Relaxed point defects in Cu3PSe2S2 (Pmn21)

Each is one defect in a periodic cell, named by the atoms that it adds and removes. Nearby atoms may have rearranged, and its site needn't be the most stable one. Unless it was free, the lattice is the bulk crystal's, which may come from another functional.

Sc in place of one Cu atom (Cu23P8S16ScSe16, charge +2), loosely relaxed in r2SCAN:
64
Lattice="7.3707 6.5095 -6.2376 7.3707 -6.5095 -6.2376 -7.3707 6.5095 -6.2376" pbc="T T T"
P 7.368 5.19 -15.646
Cu 3.687 5.392 -15.592
S 5.634 4.288 -14.939
S 9.105 4.288 -14.939
Se 3.652 7.652 -14.783
Cu 1.845 4.366 -12.781
Cu 1.972 10.786 -12.788
Cu 5.542 4.299 -12.677
Cu 9.195 4.303 -12.677
Cu 7.369 1.058 -12.556
P 3.832 1.171 -12.577
P 10.904 1.171 -12.577
P 3.7 7.693 -12.534
S 5.514 2.18 -11.865
S 9.223 2.182 -11.869
S 1.981 8.707 -11.865
Sc 0 1.171 -11.807
S 2.19 2.343 -11.835
Se 3.686 5.602 -11.801
Se -0.003 5.349 -11.676
Se 0 11.608 -11.679
Se 7.368 5.437 -11.639
Cu -1.901 2.224 -9.609
Cu 1.901 2.231 -9.611
Cu 5.58 2.221 -9.602
Cu 9.158 2.221 -9.605
Cu -1.845 8.714 -9.613
Cu 1.839 8.716 -9.617
P 7.37 -1.183 -9.441
Cu 3.684 -1.119 -9.353
P -0.002 5.301 -9.423
P 7.367 5.337 -9.376
Cu 3.644 5.418 -9.396
Se 0 0.913 -8.887
S 5.653 -2.205 -8.773
S 9.088 -2.204 -8.774
S 5.627 4.326 -8.773
S 9.108 4.327 -8.775
Se 7.37 0.895 -8.652
S -1.729 4.309 -8.718
S 1.726 4.312 -8.712
Se -0.002 7.399 -8.712
Se -3.693 7.668 -8.569
Se 3.685 7.667 -8.568
Se 3.715 1.142 -8.547
Cu 5.523 -2.151 -6.542
Cu -1.864 4.265 -6.464
Cu 1.855 4.267 -6.456
Cu 5.395 4.275 -6.547
Cu -0.001 1.163 -6.327
P 3.667 1.184 -6.298
Cu 7.37 1.112 -6.236
S 5.179 -4.172 -5.595
Se 3.683 -0.908 -5.563
S -1.939 2.175 -5.613
S 1.936 2.174 -5.613
S 5.387 2.196 -5.625
Se -3.671 5.615 -5.532
Se 3.667 5.614 -5.532
Se -0.005 5.341 -5.444
Cu -1.754 2.178 -3.346
Cu 1.744 2.179 -3.347
Cu 3.723 -1.091 -3.157
Se -0.004 0.884 -2.22

Sc in place of one Cu atom (Cu23P8S16ScSe16), loosely relaxed in r2SCAN:
64
Lattice="7.3707 6.5095 -6.2376 7.3707 -6.5095 -6.2376 -7.3707 6.5095 -6.2376" pbc="T T T"
P 7.403 5.273 -15.671
Cu 3.743 5.297 -15.444
S 5.718 4.21 -15.005
S 9.101 4.259 -15
Se 3.625 7.595 -14.787
Cu 5.504 4.278 -12.757
Cu 9.196 4.254 -12.739
Cu 1.904 10.793 -12.73
Cu 7.376 1.064 -12.554
P 3.756 1.153 -12.588
Cu 1.788 4.299 -12.639
P 11.066 1.215 -12.523
P 3.678 7.702 -12.548
S 1.965 2.169 -11.959
S 5.431 2.182 -11.865
S 9.313 2.178 -11.853
S 1.947 8.686 -11.869
Se 3.704 5.613 -11.788
Se 7.373 5.34 -11.67
Se -0.072 5.37 -11.687
Se 0.04 11.847 -11.675
Se 11.205 -0.809 -11.622
Cu -1.89 2.215 -9.57
Cu 5.431 2.218 -9.603
Cu 9.176 2.197 -9.602
Cu -1.618 8.571 -9.647
Cu 1.694 8.607 -9.619
P 7.37 -1.171 -9.451
Sc 1.52 2.83 -9.527
Cu 3.688 -1.121 -9.361
P -0.194 4.952 -9.429
P 7.444 5.275 -9.417
Cu 4.074 5.755 -9.446
S 5.662 -2.196 -8.789
S -2.092 4.329 -8.774
S 9.164 4.313 -8.754
S 9.071 -2.181 -8.697
Se 7.31 0.934 -8.702
S 5.73 4.33 -8.74
Se 0.042 7.143 -8.677
Se -0.121 0.886 -8.574
Se 3.561 1.139 -8.589
Se -3.63 7.757 -8.58
Se 3.712 7.904 -8.536
S 2.546 4.553 -8.398
Cu 5.529 -2.226 -6.551
Cu -1.854 4.3 -6.528
Cu 5.509 4.308 -6.487
Cu 7.341 1.112 -6.293
P 3.646 1.188 -6.3
Cu 2.076 4.325 -6.267
Cu 7.324 -5.404 -6.198
Cu -0.01 1.127 -6.15
S 5.384 2.196 -5.655
S 5.406 -4.267 -5.597
Se 3.672 -0.919 -5.623
S -1.978 2.217 -5.618
S 1.958 2.183 -5.55
Se -3.656 5.598 -5.552
Se 0.056 5.322 -5.466
Cu -1.691 2.181 -3.387
Cu 1.79 2.222 -3.304
Cu 3.546 -0.949 -3.232
Se 0.034 0.862 -2.39

Sc in place of one Cu atom (Cu23P8S16ScSe16, charge +1, atomic moments summing to 0.7 μB), relaxed in r2SCAN:
64
Lattice="7.3707 6.5095 -6.2376 7.3707 -6.5095 -6.2376 -7.3707 6.5095 -6.2376" pbc="T T T"
P 7.369 5.137 -15.585
Cu 3.694 5.379 -15.587
S 5.564 4.216 -14.922
S 9.176 4.217 -14.92
Se 3.681 7.648 -14.781
Cu 1.853 4.377 -12.777
Cu 1.95 10.784 -12.783
Cu 5.538 4.283 -12.673
Cu 9.2 4.286 -12.671
Cu 7.369 1.054 -12.554
P 3.829 1.175 -12.565
P 10.91 1.175 -12.566
Cu 0 7.622 -12.469
P 3.707 7.691 -12.532
S 9.219 2.169 -11.852
S 1.988 8.705 -11.862
Sc 0 1.159 -11.751
S 5.519 2.169 -11.848
S 2.21 2.355 -11.826
Se 3.691 5.606 -11.78
Se -0.001 5.351 -11.667
Se 7.368 5.447 -11.673
Se -0.003 11.619 -11.664
Cu 5.557 2.197 -9.587
Cu 9.177 2.196 -9.592
Cu -1.912 2.297 -9.617
Cu 1.911 2.299 -9.616
Cu -1.882 8.673 -9.62
Cu 1.871 8.675 -9.619
P 7.369 -1.18 -9.429
P -0.002 5.326 -9.407
P 7.369 5.349 -9.394
Cu 3.678 5.408 -9.371
Cu 3.678 -1.131 -9.349
Se -0.001 1.019 -8.963
S 5.65 -2.196 -8.767
S 9.091 -2.195 -8.768
S 5.642 4.31 -8.776
S 9.096 4.308 -8.774
S -1.736 4.36 -8.696
S 1.735 4.361 -8.695
Se -0.004 7.43 -8.711
Se 7.369 0.898 -8.642
Se -3.722 7.649 -8.555
Se 3.715 7.651 -8.556
Se 3.686 1.137 -8.542
Cu 5.516 -2.136 -6.538
Cu 5.413 4.274 -6.548
Cu -0.001 1.18 -6.422
Cu -1.87 4.278 -6.444
Cu 1.862 4.28 -6.444
P 3.66 1.181 -6.293
S 5.16 -4.156 -5.589
S -1.93 2.175 -5.613
S 1.927 2.176 -5.614
S 5.381 2.195 -5.626
Se 3.678 -0.904 -5.541
Se -3.683 5.614 -5.524
Se 3.678 5.614 -5.525
Se -0.003 5.341 -5.433
Cu -1.736 2.186 -3.343
Cu 1.732 2.187 -3.344
Cu 3.69 -1.103 -3.131
Se -0.001 0.887 -2.222

Sc in place of one Cu atom (Cu23P8S16ScSe16, charge -2), relaxed in r2SCAN:
64
Lattice="7.3707 6.5095 -6.2376 7.3707 -6.5095 -6.2376 -7.3707 6.5095 -6.2376" pbc="T T T"
P 7.376 5.22 -15.692
Cu 3.743 5.241 -15.391
S 5.714 4.141 -14.998
S 9.095 4.256 -15.004
Se 3.61 7.569 -14.792
Cu 5.531 4.221 -12.727
Cu 9.157 4.233 -12.74
Cu 1.99 10.846 -12.734
Cu 7.491 0.919 -12.58
Cu 1.661 4.324 -12.632
P 3.675 7.655 -12.55
P 11.061 1.241 -12.506
P 3.781 1.347 -12.543
S 5.685 2.105 -11.922
S 9.285 2.152 -11.865
S 1.981 8.708 -11.889
Se 3.674 5.552 -11.8
Se -0.169 5.552 -11.743
Se 0.025 11.751 -11.701
Se 11.201 -0.778 -11.571
Se 7.374 5.367 -11.649
S 1.322 2.405 -11.511
Cu 5.425 2.231 -9.677
Cu -1.609 8.538 -9.672
Cu 1.705 8.621 -9.655
Cu 9.152 2.174 -9.612
Cu 3.69 -1.129 -9.464
Cu -1.873 2.186 -9.539
P -0.136 4.996 -9.535
Cu 4.093 5.809 -9.472
P 7.387 -1.205 -9.447
P 7.447 5.262 -9.399
Sc 1.364 2.747 -9.197
S 5.672 -2.225 -8.805
S -2.014 4.31 -8.795
S 5.714 4.333 -8.762
S 9.164 4.286 -8.751
S 9.08 -2.239 -8.655
Se 7.288 0.916 -8.718
Se 0.081 7.143 -8.712
Se 3.562 1.116 -8.626
Se -3.546 7.662 -8.609
Se -0.255 0.729 -8.457
Se 3.721 7.944 -8.528
S 2.589 4.572 -8.415
Cu 5.54 -2.246 -6.56
Cu -1.848 4.331 -6.544
Cu 5.422 4.338 -6.521
P 3.659 1.155 -6.345
Cu 7.34 1.255 -6.314
Cu 2.163 4.296 -6.301
Cu 7.228 -5.515 -6.195
Cu -0.008 1.175 -6.044
S 5.346 2.226 -5.676
S 5.385 -4.277 -5.581
Se 3.65 -0.949 -5.636
S -1.996 2.211 -5.624
Se -3.599 5.645 -5.604
S 1.985 2.173 -5.548
Se 0.11 5.209 -5.467
Cu -1.648 2.114 -3.398
Cu 1.916 2.192 -3.28
Cu 3.57 -1.029 -3.226
Se 0.095 0.847 -2.355

Sc in place of one Cu atom (Cu23P8S16ScSe16, charge -1, atomic moments summing to 0.7 μB), loosely relaxed in r2SCAN:
64
Lattice="7.3707 6.5095 -6.2376 7.3707 -6.5095 -6.2376 -7.3707 6.5095 -6.2376" pbc="T T T"
P 7.362 5.271 -15.674
Cu 3.748 5.266 -15.433
S 5.67 4.123 -15.014
S 9.079 4.203 -15.018
Se 3.666 7.582 -14.789
Cu 5.531 4.248 -12.77
Cu 9.156 4.241 -12.76
Cu 1.916 10.773 -12.76
P 3.747 1.144 -12.594
Cu 7.374 1.05 -12.558
Cu 1.799 4.285 -12.617
P 11.075 1.215 -12.515
P 3.679 7.687 -12.548
Cu -0.057 1.052 -12.424
S 1.964 2.142 -11.982
S 5.43 2.167 -11.859
S 1.945 8.673 -11.888
S 9.313 2.173 -11.85
Se 3.719 5.596 -11.789
Se -0.069 5.357 -11.677
Se 7.366 5.397 -11.703
Se 0.045 11.78 -11.717
Se 11.247 -0.801 -11.601
Cu -1.666 8.517 -9.656
Cu 5.428 2.199 -9.597
Cu 9.206 2.182 -9.597
Cu -1.878 2.266 -9.565
Sc 1.54 2.924 -9.575
Cu 1.718 8.582 -9.641
P 7.353 -1.16 -9.439
P -0.218 4.977 -9.399
P 7.429 5.278 -9.445
Cu 4.063 5.743 -9.448
Cu 3.625 -1.125 -9.338
S 5.637 -2.177 -8.794
S 5.718 4.322 -8.773
S 9.146 4.303 -8.778
S -2.129 4.384 -8.764
S 9.053 -2.16 -8.679
Se 7.322 0.944 -8.699
Se 0.036 7.167 -8.684
Se 3.549 1.159 -8.595
Se -3.666 7.729 -8.584
Se -0.035 1.235 -8.507
Se 3.73 7.894 -8.527
S 2.526 4.61 -8.345
Cu 5.526 -2.223 -6.554
Cu -1.875 4.315 -6.517
Cu 5.519 4.277 -6.519
Cu 7.342 1.096 -6.292
P 3.643 1.195 -6.306
Cu 2.108 4.349 -6.211
Cu -0.003 1.228 -6.139
Se 3.651 -0.92 -5.651
S 5.391 2.181 -5.661
S 5.417 -4.264 -5.596
S -2.015 2.233 -5.595
S 1.995 2.207 -5.509
Se 0.057 5.312 -5.454
Se -3.676 5.599 -5.535
Cu -1.686 2.197 -3.375
Cu 3.501 -0.956 -3.274
Cu 1.775 2.253 -3.274
Se 0.029 0.855 -2.389
